Relaxed structures from a DFT study of interstitial H near the interface of SiO2 on Si(001) (model 2)

They can include metastable forms and reference structures, such as a clean host or a free molecule. Learned potentials proposed many of the starting structures, and made any amorphous part.

A periodic cell (H7O84Si167, charge +1), relaxed in r2SCAN:
258
Lattice="12.1738 0 0 0 12.1738 0 0.0833 -0.0539 29.9199" pbc="T T T"
H 12.13 8.207 0.068
Si 9.096 6.96 0.215
Si 7.003 10.764 0.536
O 7.884 7.966 0.637
Si 4.095 5.257 0.654
Si 0.915 0.408 0.847
O 8.601 5.593 0.926
O 3.851 6.807 1.041
H 3.533 1.249 1.055
Si 10.053 3.039 1.103
Si 11.183 7.759 1.109
O 2.036 11.427 1.13
Si 4.917 1.775 1.201
Si 0.023 4.112 1.225
Si 10.905 11.624 1.323
Si 7.328 8.846 1.931
O 2.981 9.106 1.868
Si 6.133 0.068 2.217
Si 8.726 4.616 2.242
Si 1.129 2.346 2.3
Si 4.726 3.768 2.358
Si 3.539 7.658 2.403
Si 2.511 10.567 2.448
Si 9.903 1.169 2.482
Si 12.065 6.074 2.48
Si 10.999 9.634 2.509
Si 6.728 4.282 3.532
Si 5.587 8.006 3.493
Si 7.918 0.668 3.641
Si 9.022 9.187 3.634
Si 4.344 11.499 3.615
Si 2.959 3.006 3.68
Si 1.808 6.683 3.711
Si 10.271 5.471 3.827
Si 0.649 10.227 3.843
Si 11.638 1.82 3.876
Si 6.125 6.134 4.894
Si 3.674 1.166 4.979
Si 7.299 2.487 4.991
Si 4.938 9.715 5.012
Si 8.485 10.999 5.022
Si 2.392 4.84 5.053
Si 9.632 7.352 5.058
Si 0.045 12.113 5.132
Si 10.966 3.663 5.161
Si 1.228 8.431 5.179
Si 4.29 5.482 6.311
Si 1.891 0.567 6.421
Si 5.482 1.832 6.354
Si 9.105 3.036 6.427
Si 7.848 6.703 6.41
Si 11.5 7.891 6.438
Si 3.108 9.095 6.409
Si 6.699 10.362 6.407
Si 10.331 11.542 6.406
Si 0.615 4.273 6.487
Si 6.091 0.013 7.741
Si 4.879 3.661 7.72
Si 9.733 1.195 7.764
Si 1.247 2.402 7.775
Si 8.495 4.873 7.769
Si 12.139 6.09 7.821
Si 3.679 7.271 7.751
Si 7.275 8.532 7.771
Si 10.934 9.731 7.785
Si 2.481 10.922 7.777
Si 7.916 0.583 9.114
Si 11.58 1.778 9.12
Si 3.065 3.04 9.119
Si 6.684 4.247 9.13
Si 1.83 6.714 9.124
Si 5.463 7.916 9.137
Si 9.104 9.119 9.128
Si 0.618 10.333 9.117
Si 4.289 11.573 9.124
Si 10.315 5.46 9.157
Si 3.664 1.205 10.495
Si 7.284 2.387 10.47
Si 10.939 3.598 10.466
Si 2.439 4.874 10.461
Si 6.097 6.097 10.48
Si 9.722 7.314 10.494
Si 1.221 8.534 10.509
Si 4.866 9.756 10.494
Si 8.522 10.944 10.494
Si 12.191 12.133 10.513
Si 9.114 2.957 11.817
Si 0.597 4.247 11.79
Si 4.272 5.48 11.82
Si 6.692 10.366 11.846
Si 1.856 0.565 11.876
Si 5.48 1.79 11.872
Si 7.907 6.725 11.857
Si 11.541 7.936 11.856
Si 3.04 9.184 11.868
Si 10.36 11.501 11.873
Si 1.245 2.438 13.141
Si 8.495 4.818 13.097
Si 12.119 6.066 13.131
Si 3.685 7.333 13.143
Si 9.708 1.132 13.215
Si 4.899 3.655 13.18
Si 7.346 8.596 13.222
Si 10.975 9.718 13.325
Si 2.426 10.942 13.349
Si 6.029 12.124 13.267
Si 1.799 6.731 14.378
Si 11.596 1.79 14.453
Si 3.076 3.035 14.502
Si 6.737 4.258 14.536
Si 10.267 5.421 14.466
Si 5.513 7.954 14.515
Si 7.865 0.513 14.602
Si 9.131 9.159 14.706
Si 0.596 10.342 14.765
Si 4.262 11.497 14.752
Si 2.536 4.976 15.696
Si 10.969 3.596 15.78
Si 6.349 6.196 15.819
Si 7.393 2.434 15.864
Si 9.397 7.105 15.871
Si 12.146 0.137 16.018
Si 3.661 1.279 15.961
Si 1.157 8.342 15.966
Si 4.852 9.565 16.119
Si 8.48 10.976 16.159
O 7.863 6.648 16.439
Si 0.602 4.484 16.958
Si 4.218 6.023 17.034
Si 11.484 7.287 17.121
Si 10.096 0.264 17.246
Si 5.554 1.976 17.207
Si 9.352 2.596 17.187
Si 1.79 0.905 17.343
Si 3.204 8.212 17.287
Si 6.739 9.951 17.549
O 12.117 5.856 17.61
O 5.304 3.323 18.087
H 2.16 11.949 18.235
O 5.993 0.836 18.272
Si 1.45 2.991 18.511
O 11.332 8.112 18.508
O 9.152 3.367 18.65
Si 4.256 4.391 18.706
O 2.992 8.513 18.896
O 2.877 3.598 19.046
Si 6.012 11.594 19.035
O 9.857 10.156 19.207
Si 7.276 8.373 19.341
O 8.828 7.815 19.394
Si 10.465 11.643 19.402
O 6.246 7.108 19.503
Si 10.223 8.63 19.537
O 4.529 11.341 19.653
O 0.462 2.896 19.798
O 12.039 11.647 19.855
O 4.867 4.92 20.11
Si 8.904 3.214 20.244
O 7.051 11.7 20.284
O 7.885 1.99 20.504
Si 2.922 8.303 20.499
H 7.08 9.186 20.566
O 9.642 0.083 20.663
Si 5.371 6.351 20.658
O 2.308 0.017 20.792
O 1.425 7.862 20.932
Si 8.111 0.48 21.029
O 10.305 2.903 20.991
O 8.236 4.508 20.964
O 4.063 7.255 21.005
O 10.95 8.617 20.973
Si 3.622 11.246 20.979
Si 11.89 2.727 21.209
O 3.195 9.715 21.224
Si 0.733 12.079 21.161
Si 12.176 7.857 21.699
O 0.136 1.273 21.778
O 11.695 6.319 21.796
O 6.303 5.991 21.95
O 0.16 3.807 22.315
Si 7.348 4.792 22.3
O 0.655 10.942 22.287
O 4.479 11.691 22.27
H 7.933 0.372 22.481
O 6.605 3.414 22.765
Si 12.033 5.25 22.944
O 0.091 8.578 23.164
Si 12.209 10.154 23.526
O 8.283 5.224 23.564
O 1.181 5.795 23.687
Si 4.548 0.01 23.793
O 4.948 1.567 23.751
O 10.703 10.719 23.764
O 10.863 5.256 24.047
Si 6.103 2.63 24.087
O 3.102 11.941 24.504
Si 9.444 4.784 24.607
O 9.539 3.165 24.737
O 8.168 10.666 24.7
O 5.656 11.396 24.652
O 7.315 1.835 24.843
O 0.939 10.424 24.857
O 3.308 5.37 25.001
O 5.754 6.317 24.999
O 6.329 8.885 24.953
Si 9.691 11.081 24.96
O 5.448 3.719 25.077
O 9.666 0.514 25.239
Si 1.715 5.47 25.155
Si 6.71 10.405 25.331
Si 8.825 1.9 25.429
Si 4.797 5.116 25.501
Si 2.351 10.91 25.483
O 1.133 4.008 25.59
Si 6.116 7.607 25.896
O 3.315 9.67 25.863
O 9.22 5.472 26.063
O 1.273 6.667 26.169
O 10.225 10.123 26.177
O 2.94 2.351 26.742
O 0.506 1.605 26.764
Si 1.446 2.963 26.78
O 7.454 7.318 26.755
O 4.886 7.877 26.916
O 2.008 11.578 26.932
O 8.787 2.193 27.021
O 6.712 10.564 26.967
H 3.72 2.767 27.124
O 4.74 5.118 27.12
Si 8.328 6.061 27.278
Si 3.765 8.971 27.266
O 12.09 8.61 27.483
Si 11.037 9.822 27.512
Si 0.917 0.312 27.641
Si 1.124 7.449 27.577
O 11.719 11.449 27.724
O 7.335 4.87 27.77
O 2.464 8.283 27.934
H 10.856 11.989 27.98
O 5.567 2.915 28.073
O 1.09 3.735 28.133
O 5.462 0.291 28.242
Si 5.813 4.521 28.161
O 4.444 10.041 28.281
Si 5.844 10.877 28.333
O 9.52 0.176 28.517
Si 8.92 1.724 28.539
O 9.223 6.606 28.521
O 0.895 6.309 28.712
O 10.005 9.806 28.756
Si 5.893 1.644 29.033
O 1.193 0.714 29.163
O 7.504 1.617 29.284
Si 1.293 4.819 29.299
O 9.849 2.713 29.398
O 5.492 5.127 29.611
O 2.874 4.747 29.71
Si 9.386 11.08 29.662

A periodic cell (H7O84Si167, net moment 1 μB), relaxed in r2SCAN:
258
Lattice="12.1738 0 0 0 12.1738 0 0.0833 -0.0539 29.9199" pbc="T T T"
H 12.152 8.178 0.072
Si 9.078 6.949 0.214
Si 7.024 10.734 0.549
Si 4.125 5.254 0.661
O 7.861 7.925 0.691
Si 0.93 0.407 0.81
H 3.608 1.26 1.033
O 8.627 5.581 0.954
Si 10.002 3.029 1.077
O 3.899 6.806 1.08
Si 11.173 7.759 1.091
Si 5.003 1.77 1.16
Si 12.171 4.091 1.206
O 2.041 11.426 1.163
Si 10.894 11.652 1.25
Si 7.312 8.844 1.944
O 2.987 9.1 1.916
Si 6.154 0.048 2.213
Si 1.13 2.34 2.283
Si 4.761 3.744 2.348
Si 8.735 4.61 2.27
Si 3.553 7.651 2.426
Si 9.904 1.156 2.471
Si 12.063 6.062 2.456
Si 10.986 9.66 2.46
Si 2.515 10.571 2.466
Si 6.733 4.284 3.547
Si 5.597 7.998 3.537
Si 7.931 0.656 3.642
Si 9.031 9.188 3.637
Si 4.363 11.505 3.623
Si 2.971 3.001 3.652
Si 1.794 6.668 3.71
Si 10.289 5.473 3.836
Si 0.623 10.229 3.837
Si 11.64 1.819 3.857
Si 6.126 6.123 4.918
Si 3.677 1.169 4.974
Si 7.309 2.479 4.99
Si 2.405 4.824 5.043
Si 4.936 9.717 5.024
Si 8.489 10.994 5.029
Si 9.646 7.355 5.056
Si 0.036 12.113 5.128
Si 10.978 3.656 5.159
Si 1.223 8.426 5.166
Si 4.285 5.479 6.32
Si 1.892 0.573 6.414
Si 5.488 1.834 6.351
Si 9.112 3.037 6.424
Si 7.857 6.706 6.418
Si 11.501 7.893 6.447
Si 3.096 9.098 6.413
Si 6.703 10.364 6.419
Si 10.334 11.543 6.415
Si 0.624 4.271 6.484
Si 6.09 0.017 7.746
Si 4.884 3.658 7.723
Si 9.735 1.199 7.767
Si 1.252 2.401 7.775
Si 8.506 4.873 7.769
Si 12.152 6.088 7.819
Si 3.675 7.269 7.754
Si 7.277 8.531 7.778
Si 10.938 9.731 7.792
Si 2.474 10.923 7.776
Si 7.919 0.589 9.117
Si 11.584 1.784 9.12
Si 3.068 3.041 9.121
Si 6.687 4.252 9.13
Si 1.829 6.72 9.132
Si 5.458 7.92 9.14
Si 9.105 9.124 9.136
Si 0.621 10.339 9.126
Si 4.287 11.578 9.126
Si 10.319 5.466 9.157
Si 3.664 1.206 10.499
Si 7.288 2.394 10.471
Si 10.947 3.603 10.466
Si 2.444 4.875 10.462
Si 6.101 6.101 10.48
Si 9.727 7.317 10.497
Si 1.222 8.537 10.517
Si 4.864 9.758 10.498
Si 8.523 10.95 10.498
Si 12.191 12.139 10.516
Si 9.117 2.966 11.819
Si 0.599 4.255 11.792
Si 4.271 5.486 11.822
Si 6.693 10.372 11.848
Si 1.856 0.572 11.88
Si 5.485 1.795 11.873
Si 7.906 6.732 11.859
Si 11.54 7.944 11.862
Si 3.039 9.191 11.875
Si 10.362 11.508 11.876
Si 1.246 2.446 13.144
Si 8.499 4.827 13.1
Si 12.119 6.071 13.135
Si 3.687 7.337 13.147
Si 9.712 1.14 13.214
Si 4.905 3.662 13.179
Si 7.348 8.602 13.226
Si 10.976 9.726 13.329
Si 6.034 12.129 13.269
Si 2.426 10.949 13.354
Si 1.794 6.741 14.381
Si 11.597 1.799 14.458
Si 3.079 3.042 14.502
Si 6.738 4.267 14.54
Si 10.268 5.427 14.474
Si 5.512 7.964 14.518
Si 7.873 0.52 14.603
Si 9.133 9.168 14.711
Si 0.596 10.352 14.77
Si 4.266 11.504 14.753
Si 2.545 4.986 15.691
Si 10.966 3.6 15.789
Si 6.349 6.205 15.822
Si 7.402 2.441 15.862
Si 9.4 7.115 15.879
Si 12.151 0.147 16.023
Si 3.665 1.286 15.96
Si 1.153 8.352 15.972
Si 4.854 9.574 16.123
Si 8.489 10.987 16.163
O 7.865 6.655 16.437
Si 0.613 4.481 16.951
Si 4.215 6.037 17.035
Si 11.486 7.289 17.136
Si 5.559 1.99 17.204
Si 9.351 2.592 17.205
Si 10.11 0.266 17.261
Si 1.8 0.911 17.348
Si 3.198 8.225 17.294
Si 6.744 9.967 17.541
O 12.128 5.854 17.596
O 5.307 3.343 18.069
H 2.173 11.955 18.236
O 5.998 0.856 18.269
Si 1.46 2.997 18.515
O 11.337 8.081 18.536
O 9.124 3.345 18.665
Si 4.265 4.406 18.708
O 2.957 8.517 18.893
O 2.887 3.608 19.044
Si 6.014 11.607 19.026
O 9.899 10.156 19.181
Si 7.278 8.396 19.34
O 8.827 7.837 19.402
Si 10.5 11.641 19.419
O 6.226 7.146 19.457
Si 10.235 8.634 19.561
O 4.528 11.351 19.631
O 0.454 2.901 19.778
O 12.07 11.652 19.87
O 4.888 4.947 20.096
O 7.08 11.69 20.244
Si 8.895 3.202 20.272
Si 2.903 8.315 20.505
O 7.895 1.968 20.552
Si 5.378 6.389 20.64
H 7.068 9.203 20.562
O 9.66 0.071 20.663
O 2.329 0.022 20.819
Si 8.126 0.446 21.048
O 10.313 2.902 20.981
O 8.225 4.504 20.965
O 4.053 7.266 20.979
O 1.413 7.88 20.952
O 10.952 8.641 20.995
Si 3.648 11.253 20.985
Si 11.898 2.741 21.207
O 3.201 9.726 21.209
Si 0.752 12.083 21.197
O 0.157 1.294 21.772
O 11.679 6.351 21.833
Si 12.172 7.883 21.75
O 6.343 6.073 21.905
O 4.563 11.667 22.236
O 0.175 3.842 22.277
Si 7.295 4.798 22.281
O 0.646 10.96 22.325
H 7.936 0.273 22.484
O 6.396 3.488 22.613
Si 11.994 5.251 22.966
O 0.101 8.613 23.199
O 8.2 5.114 23.591
Si 12.21 10.189 23.595
O 4.862 1.584 23.688
O 1.118 5.788 23.74
Si 4.581 0.002 23.77
O 10.704 10.733 23.822
Si 6.038 2.649 23.96
O 10.773 5.184 23.996
O 3.134 11.868 24.425
O 7.325 1.824 24.472
O 5.721 11.438 24.634
Si 9.382 4.738 24.651
O 8.19 10.556 24.761
O 9.485 3.152 24.918
O 0.963 10.458 24.901
O 5.511 3.715 25.046
O 3.275 5.242 24.961
O 5.66 6.321 24.996
O 6.233 8.883 24.951
Si 9.689 11.077 25.044
O 9.568 0.513 25.207
Si 1.692 5.404 25.187
Si 6.703 10.379 25.345
Si 8.653 1.851 25.418
Si 4.766 5.062 25.493
Si 2.395 10.932 25.51
O 1.041 3.973 25.617
Si 6.039 7.602 25.903
O 3.32 9.658 25.888
O 9.197 5.542 26.049
O 1.337 6.621 26.201
O 10.279 10.17 26.25
O 3.022 2.524 26.519
O 7.394 7.325 26.742
O 0.58 1.526 26.769
Si 1.468 2.897 26.759
O 8.132 1.995 26.929
O 2.188 11.695 26.917
O 4.845 7.863 26.964
O 6.662 10.514 26.975
O 4.722 5.09 27.109
H 3.702 2.542 27.202
Si 8.283 6.081 27.268
Si 3.735 8.975 27.308
H 10.359 1.837 27.513
O 12.029 8.488 27.481
Si 1.103 7.422 27.59
Si 11.131 9.859 27.576
Si 0.927 0.206 27.662
O 7.313 4.873 27.744
O 12.02 11.193 27.84
O 2.427 8.291 27.97
O 5.535 2.899 28.113
Si 5.8 4.494 28.145
O 1.212 3.65 28.156
O 5.532 0.291 28.289
Si 9.084 1.7 28.295
O 4.427 10.045 28.325
O 9.24 0.025 28.447
Si 5.839 10.87 28.35
O 9.163 6.615 28.529
O 0.906 6.255 28.719
O 10.052 9.724 28.807
Si 6.081 1.653 29.019
O 1.276 0.726 29.165
O 7.643 1.699 29.306
Si 1.314 4.77 29.291
O 9.772 2.776 29.433
O 5.493 5.142 29.593
Si 9.385 11.056 29.557
O 2.87 4.745 29.795

A periodic cell (H7O84Si167, net moment 1 μB), relaxed in r2SCAN:
258
Lattice="12.1738 0 0 0 12.1738 0 0.0833 -0.0539 29.9199" pbc="T T T"
H 12.085 8.145 0.021
Si 9.055 6.962 0.268
O 7.86 8.018 0.582
Si 7.011 10.753 0.553
Si 4.113 5.251 0.682
Si 0.912 0.414 0.808
O 8.479 5.664 1.043
O 3.875 6.805 1.043
H 3.482 1.227 1.127
Si 10.005 3.198 1.073
Si 11.159 7.769 1.104
O 2.022 11.426 1.121
Si 0.03 4.129 1.223
Si 10.873 11.674 1.193
Si 4.869 1.745 1.255
Si 7.312 8.85 1.933
O 2.978 9.108 1.851
Si 6.131 0.052 2.226
Si 9.863 1.226 2.341
Si 1.116 2.342 2.284
Si 8.715 4.675 2.348
Si 4.727 3.763 2.381
Si 3.542 7.668 2.404
Si 10.974 9.698 2.437
Si 2.497 10.568 2.437
Si 12.057 6.092 2.478
Si 5.585 8.011 3.493
Si 7.93 0.696 3.6
Si 6.715 4.28 3.577
Si 9.024 9.205 3.603
Si 4.327 11.502 3.612
Si 2.934 3.012 3.681
Si 1.804 6.697 3.704
Si 11.578 1.842 3.809
Si 0.619 10.24 3.809
Si 10.287 5.517 3.867
Si 6.106 6.147 4.901
Si 3.663 1.174 4.97
Si 7.295 2.478 4.995
Si 2.383 4.853 5.05
Si 4.93 9.722 5.006
Si 8.488 11.021 4.987
Si 9.645 7.4 5.067
Si 12.185 12.137 5.086
Si 10.951 3.67 5.15
Si 1.208 8.454 5.161
Si 4.277 5.496 6.314
Si 1.861 0.582 6.393
Si 5.472 1.833 6.353
Si 9.099 3.045 6.427
Si 7.85 6.72 6.398
Si 3.092 9.11 6.396
Si 6.701 10.381 6.384
Si 10.324 11.553 6.392
Si 0.604 4.275 6.479
Si 11.504 7.912 6.453
Si 6.088 0.018 7.738
Si 4.873 3.67 7.716
Si 3.663 7.287 7.747
Si 9.73 1.205 7.757
Si 1.241 2.408 7.766
Si 8.493 4.888 7.761
Si 12.137 6.097 7.816
Si 7.274 8.552 7.756
Si 10.936 9.754 7.785
Si 2.462 10.94 7.757
Si 7.915 0.59 9.108
Si 11.576 1.786 9.114
Si 3.06 3.044 9.112
Si 6.681 4.259 9.122
Si 1.826 6.722 9.124
Si 5.458 7.932 9.122
Si 9.103 9.133 9.119
Si 0.616 10.35 9.116
Si 4.277 11.58 9.11
Si 10.313 5.47 9.15
Si 3.662 1.211 10.488
Si 7.285 2.397 10.461
Si 10.938 3.607 10.462
Si 2.438 4.88 10.455
Si 6.092 6.111 10.468
Si 9.722 7.327 10.487
Si 1.218 8.546 10.505
Si 4.861 9.767 10.483
Si 8.522 10.955 10.49
Si 12.191 12.146 10.514
Si 9.114 2.965 11.812
Si 0.597 4.254 11.787
Si 4.271 5.487 11.813
Si 7.906 6.736 11.848
Si 6.689 10.375 11.838
Si 1.856 0.57 11.874
Si 5.481 1.796 11.864
Si 11.54 7.947 11.854
Si 3.039 9.19 11.863
Si 10.359 11.509 11.871
Si 1.248 2.445 13.137
Si 8.498 4.83 13.089
Si 12.121 6.076 13.127
Si 3.685 7.338 13.138
Si 9.708 1.139 13.209
Si 4.902 3.663 13.174
Si 7.346 8.606 13.216
Si 10.978 9.726 13.322
Si 2.429 10.947 13.346
Si 6.029 12.13 13.264
Si 11.598 1.796 14.447
Si 1.801 6.737 14.379
Si 3.081 3.04 14.498
Si 6.74 4.268 14.528
Si 10.269 5.431 14.462
Si 5.515 7.958 14.509
Si 7.867 0.518 14.598
Si 9.136 9.163 14.701
Si 0.6 10.346 14.765
Si 4.263 11.501 14.752
Si 2.539 4.979 15.693
Si 10.97 3.602 15.773
Si 6.355 6.203 15.813
Si 7.396 2.442 15.852
Si 9.401 7.112 15.872
Si 12.149 0.144 16.015
Si 3.664 1.285 15.961
Si 1.16 8.348 15.973
Si 4.855 9.565 16.117
Si 8.488 10.981 16.154
O 7.867 6.656 16.444
Si 0.605 4.484 16.951
Si 4.226 6.026 17.028
Si 11.488 7.287 17.126
Si 10.099 0.273 17.245
Si 5.563 1.981 17.196
Si 9.353 2.602 17.176
Si 1.792 0.912 17.345
Si 3.21 8.211 17.29
Si 6.749 9.945 17.539
O 12.122 5.854 17.609
O 5.316 3.319 18.093
H 2.163 11.96 18.24
O 6.015 0.837 18.256
Si 1.456 3 18.51
O 11.344 8.087 18.532
O 9.148 3.378 18.641
Si 4.267 4.394 18.695
O 2.998 8.501 18.906
O 2.887 3.605 19.04
Si 6.021 11.592 19.012
O 9.894 10.157 19.196
Si 7.284 8.382 19.348
O 8.838 7.83 19.427
Si 10.481 11.652 19.4
O 6.267 7.105 19.519
Si 10.242 8.634 19.551
O 4.529 11.346 19.617
O 0.487 2.932 19.817
O 12.053 11.669 19.862
O 4.876 4.917 20.107
Si 8.913 3.2 20.231
O 7.051 11.694 20.27
O 7.889 1.982 20.488
Si 2.942 8.306 20.51
H 7.069 9.195 20.569
O 9.643 0.068 20.665
Si 5.383 6.343 20.66
O 2.329 0.012 20.807
Si 8.112 0.47 21.017
O 10.313 2.867 20.966
O 8.266 4.493 20.981
O 4.079 7.249 21.017
O 1.446 7.887 20.97
O 10.967 8.635 20.99
Si 3.652 11.248 20.962
Si 11.896 2.732 21.211
O 3.237 9.717 21.225
Si 0.751 12.086 21.171
Si 12.194 7.891 21.732
O 0.168 1.288 21.784
O 11.726 6.348 21.833
O 6.312 5.959 21.953
O 4.554 11.695 22.223
O 0.106 3.816 22.336
Si 7.356 4.762 22.3
O 0.652 10.949 22.294
H 7.926 0.369 22.47
O 6.63 3.369 22.75
Si 12.038 5.265 22.97
O 0.094 8.611 23.198
O 8.266 5.189 23.596
Si 12.22 10.191 23.561
O 1.205 5.742 23.723
O 5.035 1.488 23.79
O 10.722 10.772 23.811
Si 4.612 12.107 23.771
Si 6.159 2.584 24.083
O 10.85 5.316 24.069
O 3.149 11.9 24.434
O 9.616 3.113 24.634
Si 9.462 4.73 24.585
O 5.675 11.229 24.607
O 8.208 10.7 24.755
O 7.379 1.82 24.854
O 5.572 6.348 24.876
O 0.96 10.473 24.875
O 6.547 8.76 25.048
O 5.531 3.699 25.069
O 3.248 5.136 25.136
Si 9.737 11.08 25.051
Si 1.659 5.377 25.215
O 9.709 0.518 25.376
Si 8.887 1.912 25.431
Si 6.767 10.333 25.368
Si 4.793 5.058 25.464
Si 2.379 10.958 25.49
O 0.934 3.974 25.631
Si 6.051 7.503 25.904
O 3.307 9.69 25.875
O 9.19 5.281 26.115
O 1.299 6.624 26.183
O 10.27 10.104 26.225
O 2.885 2.445 26.513
O 0.419 1.544 26.81
Si 1.354 2.894 26.772
O 7.244 6.906 26.848
O 4.857 7.899 26.904
O 2.12 11.723 26.889
O 8.837 2.388 26.984
O 6.689 10.504 26.988
O 4.988 5.199 27.073
H 3.579 2.545 27.174
Si 8.342 5.871 27.341
Si 3.741 8.996 27.28
O 12.051 8.499 27.478
Si 1.117 7.422 27.585
Si 11.116 9.832 27.573
Si 0.874 0.217 27.661
H 9.828 0.25 27.842
O 11.917 11.238 27.803
O 2.449 8.282 27.936
O 7.487 4.433 27.97
O 5.257 2.881 28.082
O 5.545 0.283 28.247
O 1.154 3.662 28.162
Si 5.742 4.414 28.215
O 4.432 10.052 28.301
O 9.067 0 28.377
Si 8.416 2.929 28.41
Si 5.861 10.847 28.369
O 9.162 6.462 28.577
O 0.934 6.261 28.709
O 10.021 9.701 28.776
O 1.253 0.729 29.145
Si 5.768 1.652 29.067
O 7.347 2.074 29.219
Si 1.333 4.78 29.302
O 9.633 3.293 29.356
Si 9.35 11.037 29.548
O 5.534 5.117 29.622
O 2.929 4.733 29.689
